Relaxed structures: Fm-3m PbF2(111) on P63/mmc WSe2(0001)

4 cells of PbF2(111) on 7 of WSe2(0001), with [1-10] along [5-4-10]; the film is strained by +4.7% and +4.7% in the plane and −4.8% along its normal. The learned potential PET-MAD placed the film on the substrate, for up to three pairs of terminations. DFT then relaxed up to 6 Å on each side of the interface, with the rest of the substrate held and the rest of the film rigid, and the same atoms of each slab alone.

The strained slab of Fm-3m PbF2(111) alone (48 F and 24 Pb atoms), relaxed in r2SCAN+rVV10:
72
Lattice="-1.6497 8.5719 0 -6.5986 -5.7146 0 0 0 30.24" pbc="T T F"
F -6.613 -1.656 6.669
F -3.31 1.201 6.665
F -7.44 2.631 6.67
F -4.137 5.49 6.66
Pb -5.083 -3.591 7.06
Pb -1.782 -0.732 7.06
Pb -5.908 0.695 7.057
Pb -2.608 3.553 7.059
F -4.121 -1.174 7.863
F -0.825 1.68 7.865
F -4.948 3.112 7.863
F -1.651 5.969 7.864
F -5.014 -3.574 9.403
F -1.714 -0.72 9.402
F -5.841 0.708 9.4
F -2.536 3.569 9.402
Pb -4.189 -1.189 10.249
Pb -5.013 3.094 10.249
Pb -1.712 5.954 10.249
Pb -0.889 1.666 10.251
F -6.664 -1.67 11.013
F -3.365 1.187 11.013
F -7.489 2.616 11.013
F -4.189 5.473 11.013
F -4.189 -1.192 12.756
F -0.89 1.665 12.756
F -5.014 3.094 12.756
F -1.714 5.951 12.756
Pb -6.659 -1.67 13.505
Pb -3.36 1.187 13.505
Pb -7.484 2.616 13.505
Pb -4.184 5.473 13.505
F -5.014 -3.575 14.253
F -1.715 -0.718 14.253
F -5.839 0.711 14.253
F -2.54 3.568 14.253
F -6.663 -1.668 15.996
F -3.364 1.189 15.996
F -7.488 2.618 15.996
F -4.189 5.475 15.996
Pb -5.009 -3.575 16.745
Pb -1.71 -0.717 16.745
Pb -5.834 0.711 16.745
Pb -2.535 3.568 16.745
F -4.189 -1.194 17.493
F -0.89 1.663 17.493
F -5.014 3.092 17.493
F -1.715 5.949 17.493
F -5.014 -3.573 19.236
F -1.714 -0.716 19.236
F -5.839 0.713 19.236
F -2.539 3.57 19.236
Pb -4.193 -1.189 20.012
Pb -0.893 1.669 20.012
Pb -5.018 3.097 20.012
Pb -1.718 5.955 20.012
F -6.663 -1.666 20.868
F -3.364 1.191 20.868
F -7.488 2.62 20.868
F -4.189 5.477 20.868
F -4.178 -1.166 22.399
F -0.878 1.691 22.399
F -5.003 3.12 22.399
F -1.703 5.977 22.399
Pb -6.678 -1.685 23.22
Pb -3.379 1.172 23.22
Pb -7.503 2.601 23.22
Pb -4.203 5.458 23.22
F -5.004 -3.547 23.629
F -1.704 -0.69 23.629
F -5.828 0.739 23.629
F -2.529 3.596 23.629
